Relaxed structures from a DFT study of the etch step (*Si)2(*SiH)SiH + HBr(g) → (*Si)(*SiH)SiHBr + *SiH (HBr breaking the Si-Si back bond) on Si(100)-(2×1), with one H on each dimer atom

They can include metastable forms and reference structures, such as a clean host or a free molecule. Learned potentials proposed many of the starting structures, and made any amorphous part.

A slab (BrH25Si56), relaxed in r2SCAN+rVV10 with the first 32 atoms held:
82
Lattice="10.8715 0 0 0 10.8715 0 0 0 25" pbc="T T F"
H 0.806 0.806 6.005
H 6.239 0.804 6
H 1.912 1.912 6.005
H 7.35 1.914 6
H 3.524 3.524 6.005
H 8.957 3.522 6
H 4.63 4.63 6.005
H 10.068 4.632 6
H 0.804 6.239 6
H 6.242 6.242 6.005
H 7.348 7.348 6.005
H 1.914 7.35 6
H 3.522 8.957 6
H 8.959 8.959 6.005
H 4.632 10.068 6
H 10.066 10.066 6.005
Si 0 0 6.928
Si 5.436 0 6.928
Si 2.718 2.718 6.928
Si 8.154 2.718 6.928
Si 0 5.436 6.928
Si 5.436 5.436 6.928
Si 2.718 8.154 6.928
Si 8.154 8.154 6.928
Si 4.077 1.359 8.287
Si 9.513 1.359 8.287
Si 1.359 4.077 8.287
Si 6.795 4.077 8.287
Si 4.077 6.795 8.287
Si 9.513 6.795 8.287
Si 1.359 9.513 8.287
Si 6.795 9.513 8.287
Si 8.131 0.025 9.642
Si 5.458 2.704 9.643
Si 10.855 2.736 9.637
Si 8.148 5.425 9.632
Si 2.698 5.462 9.644
Si 0.036 8.128 9.641
Si 5.411 8.174 9.655
Si 2.748 10.831 9.654
Si 1.372 1.354 10.915
Si 4.088 4.096 10.926
Si 6.778 6.792 10.945
Si 9.526 9.517 10.901
Si 9.478 4.071 11.026
Si 6.787 1.364 11.079
Si 1.368 6.793 11.091
Si 4.075 9.486 11.122
Si 2.728 2.734 12.221
Si 8.161 8.173 12.215
Si 0.019 10.863 12.228
Si 5.434 5.424 12.295
Si 10.801 5.442 12.403
Si 5.426 0.022 12.488
Si 8.171 2.713 12.463
Si 2.723 8.109 12.561
Si 1.306 3.971 13.601
Si 9.61 1.283 13.704
Si 3.992 1.468 13.739
Si 6.776 4.145 13.738
Si 9.45 6.893 13.699
Si 6.919 9.498 13.694
Si 1.295 9.599 13.747
Si 4.227 6.726 13.849
H 2.196 4.886 14.359
Si 0.49 2.228 14.941
Si 7.691 5.971 14.939
Si 6.045 7.733 14.931
Si 10.372 8.67 14.945
Si 8.687 10.39 14.937
Si 2.204 0.536 14.961
Si 5.098 3.105 15.025
Si 4.07 5.155 15.661
H 5.652 2.522 16.284
H 0.078 2.632 16.314
H 8.079 5.605 16.333
H 5.686 8.12 16.326
H 10.734 8.279 16.338
H 8.288 10.775 16.323
H 2.58 0.167 16.357
H 5.139 5.641 16.587
Br 2.325 5.146 17.079

A slab (BrH25Si56), relaxed in r2SCAN+rVV10 with the first 32 atoms held:
82
Lattice="10.8715 0 0 0 10.8715 0 0 0 25" pbc="T T F"
H 0.806 0.806 6.005
H 6.239 0.804 6
H 1.912 1.912 6.005
H 7.35 1.914 6
H 3.524 3.524 6.005
H 8.957 3.522 6
H 4.63 4.63 6.005
H 10.068 4.632 6
H 0.804 6.239 6
H 6.242 6.242 6.005
H 7.348 7.348 6.005
H 1.914 7.35 6
H 3.522 8.957 6
H 8.959 8.959 6.005
H 4.632 10.068 6
H 10.066 10.066 6.005
Si 0 0 6.928
Si 5.436 0 6.928
Si 2.718 2.718 6.928
Si 8.154 2.718 6.928
Si 0 5.436 6.928
Si 5.436 5.436 6.928
Si 2.718 8.154 6.928
Si 8.154 8.154 6.928
Si 4.077 1.359 8.287
Si 9.513 1.359 8.287
Si 1.359 4.077 8.287
Si 6.795 4.077 8.287
Si 4.077 6.795 8.287
Si 9.513 6.795 8.287
Si 1.359 9.513 8.287
Si 6.795 9.513 8.287
Si 8.131 0.022 9.643
Si 5.458 2.695 9.643
Si 10.849 2.743 9.643
Si 8.178 5.413 9.643
Si 2.693 5.459 9.643
Si 0.023 8.129 9.643
Si 5.414 8.176 9.643
Si 2.741 10.849 9.643
Si 1.36 1.362 10.917
Si 4.074 4.077 10.916
Si 6.798 6.796 10.918
Si 9.511 9.509 10.918
Si 6.795 1.359 11.081
Si 9.516 4.081 11.086
Si 1.355 6.792 11.086
Si 4.076 9.511 11.082
Si 2.716 2.72 12.237
Si 5.436 5.436 12.226
Si 8.159 8.148 12.241
Si 0.001 10.87 12.227
Si 8.154 2.722 12.479
Si 10.87 5.438 12.498
Si 2.716 8.15 12.482
Si 5.437 10.87 12.48
Si 9.583 1.28 13.714
Si 4.006 1.434 13.721
Si 1.441 4.007 13.739
Si 6.719 4.157 13.717
Si 4.153 6.716 13.718
Si 9.435 6.87 13.749
Si 6.87 9.436 13.722
Si 1.279 9.586 13.719
Si 2.221 0.495 14.936
Si 0.516 2.19 14.919
Si 4.939 3.22 14.939
Si 3.243 4.926 14.95
Si 5.935 7.65 14.94
Si 8.656 10.369 14.941
Si 7.632 5.943 14.951
Si 10.363 8.672 14.952
H 2.586 0.125 16.336
H 0.131 2.525 16.332
H 5.321 2.841 16.331
H 2.893 5.306 16.347
H 7.973 5.556 16.348
H 5.552 8.028 16.332
H 8.28 10.756 16.333
H 10.748 8.336 16.352
H 0.089 4.13 17.092
Br 0.004 5.451 17.635

A slab (BrH25Si56), relaxed in r2SCAN+rVV10 with the first 32 atoms held:
82
Lattice="10.8715 0 0 0 10.8715 0 0 0 25" pbc="T T F"
H 0.806 0.806 6.005
H 6.239 0.804 6
H 1.912 1.912 6.005
H 7.35 1.914 6
H 3.524 3.524 6.005
H 8.957 3.522 6
H 4.63 4.63 6.005
H 10.068 4.632 6
H 0.804 6.239 6
H 6.242 6.242 6.005
H 7.348 7.348 6.005
H 1.914 7.35 6
H 3.522 8.957 6
H 8.959 8.959 6.005
H 4.632 10.068 6
H 10.066 10.066 6.005
Si 0 0 6.928
Si 5.436 0 6.928
Si 2.718 2.718 6.928
Si 8.154 2.718 6.928
Si 0 5.436 6.928
Si 5.436 5.436 6.928
Si 2.718 8.154 6.928
Si 8.154 8.154 6.928
Si 4.077 1.359 8.287
Si 9.513 1.359 8.287
Si 1.359 4.077 8.287
Si 6.795 4.077 8.287
Si 4.077 6.795 8.287
Si 9.513 6.795 8.287
Si 1.359 9.513 8.287
Si 6.795 9.513 8.287
Si 8.132 0.023 9.644
Si 5.46 2.695 9.643
Si 10.849 2.74 9.643
Si 8.175 5.412 9.643
Si 2.695 5.461 9.643
Si 0.025 8.131 9.643
Si 5.411 8.177 9.643
Si 2.741 10.847 9.643
Si 1.358 1.355 10.917
Si 4.078 4.08 10.917
Si 6.792 6.795 10.917
Si 9.516 9.514 10.918
Si 6.794 1.358 11.083
Si 9.513 4.077 11.081
Si 1.362 6.799 11.085
Si 4.074 9.511 11.085
Si 2.719 2.717 12.226
Si 5.434 5.438 12.238
Si 8.154 8.154 12.227
Si 0.005 10.868 12.24
Si 8.155 2.716 12.481
Si 0 5.441 12.479
Si 2.716 8.157 12.495
Si 5.434 10.869 12.482
Si 9.589 1.282 13.724
Si 3.998 1.433 13.719
Si 1.429 3.997 13.712
Si 6.723 4.153 13.722
Si 4.158 6.726 13.737
Si 9.437 6.874 13.718
Si 6.873 9.435 13.72
Si 1.282 9.588 13.745
Si 0.504 2.215 14.94
Si 4.938 3.213 14.936
Si 3.232 4.908 14.919
Si 7.655 5.94 14.939
Si 5.959 7.646 14.949
Si 10.354 8.66 14.95
Si 8.656 10.366 14.942
Si 2.21 0.518 14.95
H 2.594 0.175 16.349
H 0.13 2.604 16.332
H 5.301 2.845 16.337
H 2.845 5.246 16.33
H 8.037 5.562 16.332
H 5.603 8.025 16.347
H 10.705 8.274 16.345
H 8.273 10.745 16.336
H 2.808 6.908 17.079
Br 2.732 8.169 17.747
